Relaxed surfaces of VPd2Co3 (P-62m)

Miller indices refer to the conventional cell with roughly a = 4.6 Å, c = 4.1 Å. A slab's termination, or an adsorbate's site, needn't be the most stable one. Unless it was free, the lattice is the bulk crystal's, which may come from another functional.

A (0001) slab (9 Co, 6 Pd and 3 V atoms, net moment 13.5 μB), relaxed in r2SCAN with the first 6 atoms held:
18
Lattice="4.5694 0 0 -2.2847 3.9572 0 0 0 25.1483" pbc="T T F"
V 0 0 11.515
Pd 2.285 1.319 11.515
Pd 0 2.638 11.515
Co 1.522 0 13.633
Co -0.761 1.318 13.633
Co 1.524 2.639 13.633
Pd 2.285 1.319 7.27
Pd 0 2.638 7.27
V 0 0 7.438
Co 1.511 0 9.391
Co -0.755 1.308 9.391
Co 1.529 2.649 9.391
V 0 0 15.741
Pd 2.285 1.319 15.746
Pd 0 2.638 15.746
Co 1.552 0 17.849
Co -0.776 1.344 17.849
Co 1.509 2.613 17.849

A (11-20) slab (15 Co, 10 Pd and 5 V atoms, net moment 20.9 μB), relaxed in r2SCAN with the first 12 atoms held:
30
Lattice="4.2353 0 0 0 7.9144 0 0 0 24.4611" pbc="T T F"
V 0 0 10.327
Pd 0 2.638 10.327
Pd 0 5.276 10.327
Co 2.118 0 11.849
Co 2.118 2.639 11.851
Co 2.118 5.276 11.851
Pd 0 1.319 12.612
V 0 3.957 12.612
Pd 0 6.595 12.612
Co 2.118 1.318 14.135
Co 2.118 3.957 14.134
Co 2.118 6.596 14.135
Co 2.118 0 7.684
Co 2.118 2.679 7.679
Co 2.118 5.235 7.679
Pd 0 1.333 7.924
Pd 0 6.581 7.924
V 0 3.957 8.065
Co 2.118 1.322 9.672
Co 2.118 3.957 9.705
Co 2.118 6.593 9.672
V 0 0 14.941
Pd 0 2.618 14.904
Pd 0 5.296 14.904
Co 2.118 2.676 16.349
Co 2.118 5.238 16.349
Co 2.118 0 16.351
V 0 3.957 17.163
Pd 0 1.343 17.285
Pd 0 6.571 17.285

A (11-21) slab (18 Co, 12 Pd and 6 V atoms, net moment 24.9 μB), relaxed in r2SCAN with the first 12 atoms held:
36
Lattice="6.2303 0 0 1.2035 6.113 0 0 0 24.9494" pbc="T T F"
Pd 2.879 0.66 11.302
Pd 1.204 2.697 11.302
V 5.758 4.735 11.302
Co 5.436 1.054 11.637
Co 3.76 3.092 11.636
Co 2.084 5.13 11.637
V 1.204 0.99 13.312
Pd 5.758 3.027 13.312
Pd 4.083 5.065 13.312
Co 3.76 1.385 13.648
Co 2.085 3.421 13.648
Co 6.64 5.46 13.647
Pd 4.547 1.979 7.167
Pd 2.82 4.079 7.167
V 0.102 0.084 7.402
Co 2.47 0.43 7.724
Co 0.899 2.34 7.724
Co 5.229 4.3 7.897
Pd 4.522 0.306 9.265
V 2.909 2.392 9.276
Pd 1.174 4.378 9.265
Co 0.835 0.687 9.706
Co 5.393 2.685 9.684
Co 3.676 4.773 9.684
Pd 5.751 1.329 15.324
V 4.079 3.354 15.323
Pd 2.415 5.386 15.324
Co 6.674 3.772 15.647
Co 4.99 5.819 15.647
Co 2.159 1.775 15.669
V 6.887 5.664 17.289
Co 4.99 4.104 17.417
Co 2.186 0.113 17.488
Pd 4.157 1.66 17.481
Co 0.534 2.123 17.488
Pd 2.432 3.758 17.481

A (10-10) slab (9 Co, 6 Pd and 3 V atoms, net moment 12.5 μB), relaxed in r2SCAN:
18
Lattice="4.2353 0 0 0 4.5694 0 0 0 25.1125" pbc="T T F"
Pd 0 0.059 7.159
Co 2.118 3.201 7.655
V 0 2.238 8.598
Co 2.118 0.887 8.686
Pd 0 4.505 9.86
Co 2.118 3.019 10.033
Pd 0 2.217 11.244
Co 2.118 0.704 11.259
Co 2.118 2.975 12.556
V 0 4.492 12.556
Co 2.118 0.704 13.853
Pd 0 2.217 13.868
Co 2.118 3.019 15.08
Pd 0 4.505 15.252
Co 2.118 0.887 16.427
V 0 2.238 16.514
Co 2.118 3.201 17.457
Pd 0 0.059 17.953

A (10-13) slab (48 Co, 32 Pd and 16 V atoms, net moment 71.6 μB), relaxed in r2SCAN:
96
Lattice="4.5694 0 0 0 25.2089 0 0 0 25.1975" pbc="T T F"
V 0.09 0.245 7.568
Pd 2.358 24.19 7.719
Co 1.336 4.969 7.791
Pd 0.015 11.569 7.833
Co 3.802 17.69 7.752
Co 3.538 4.036 8.094
Co 1.455 16.725 8.07
Pd 0.059 22.818 8.098
Pd 2.284 10.235 8.193
Co 1.323 2.771 8.45
Co 3.767 15.52 8.523
V 4.545 9.021 8.71
V 2.32 21.59 8.692
Pd 2.232 7.64 8.889
Co 1.503 14.378 8.917
Pd 0.007 20.238 8.873
Co 3.654 1.778 8.965
Pd 4.497 6.36 9.318
Pd 2.28 18.961 9.298
Co 3.745 13.295 9.378
Co 1.466 0.627 9.454
Co 1.603 12.112 9.764
Co 3.811 24.617 9.782
V 2.259 5.144 10.002
V 0.037 17.748 9.988
Co 3.832 10.812 10.214
Co 1.557 23.399 10.186
Pd 4.563 3.896 10.4
Pd 2.328 16.506 10.432
Co 3.852 22.17 10.548
Co 1.525 9.562 10.584
Pd 2.268 2.667 10.918
Co 3.86 8.351 10.935
Pd 0.053 15.255 10.912
Co 1.585 20.935 10.939
V 0.019 1.433 11.399
Co 1.544 7.103 11.358
V 2.344 14.037 11.413
Co 3.843 19.702 11.357
Pd 2.337 0.182 11.815
Co 3.789 5.904 11.847
Pd 0.065 12.776 11.79
Co 1.567 18.508 11.856
Pd 2.342 11.554 12.219
Pd 0.058 24.153 12.203
Co 1.529 4.643 12.366
Co 3.886 17.253 12.357
V 0.059 10.309 12.622
V 2.344 22.896 12.575
Co 3.813 3.354 12.831
Co 1.601 15.952 12.84
Pd 2.342 9.053 12.994
Pd 0.058 21.651 12.979
Co 3.852 14.698 13.342
Co 1.504 2.093 13.35
Pd 0.052 7.815 13.383
Pd 2.35 20.429 13.407
Co 3.829 0.893 13.839
V 2.303 6.564 13.799
Co 1.558 13.504 13.84
V 0.059 19.168 13.785
Pd 4.552 5.33 14.28
Co 3.87 12.27 14.259
Pd 2.338 17.951 14.286
Co 1.575 24.855 14.263
Co 1.568 11.035 14.649
Co 3.81 23.644 14.613
Pd 2.278 4.101 14.798
Pd 0.043 16.699 14.765
Co 3.842 9.807 15.012
Co 1.547 22.394 14.984
V 4.543 2.853 15.195
V 2.321 15.457 15.209
Co 1.527 8.589 15.416
Co 3.888 21.093 15.433
Co 3.751 7.369 15.744
Co 1.46 19.91 15.82
Pd 2.212 1.637 15.879
Pd 4.565 14.245 15.899
Co 1.369 6.219 16.232
Pd 4.517 0.356 16.309
Pd 2.291 12.967 16.324
Co 3.787 18.828 16.28
V 0.036 11.615 16.506
V 2.26 24.185 16.487
Co 3.607 5.226 16.747
Co 1.482 17.686 16.675
Pd 0 22.97 17.005
Co 1.254 3.961 17.104
Pd 2.344 10.387 17.1
Co 3.74 16.481 17.128
Co 3.621 3.028 17.407
Co 1.518 15.516 17.445
Pd 2.3 21.637 17.365
Pd 0.074 9.015 17.479
V 2.375 7.752 17.63
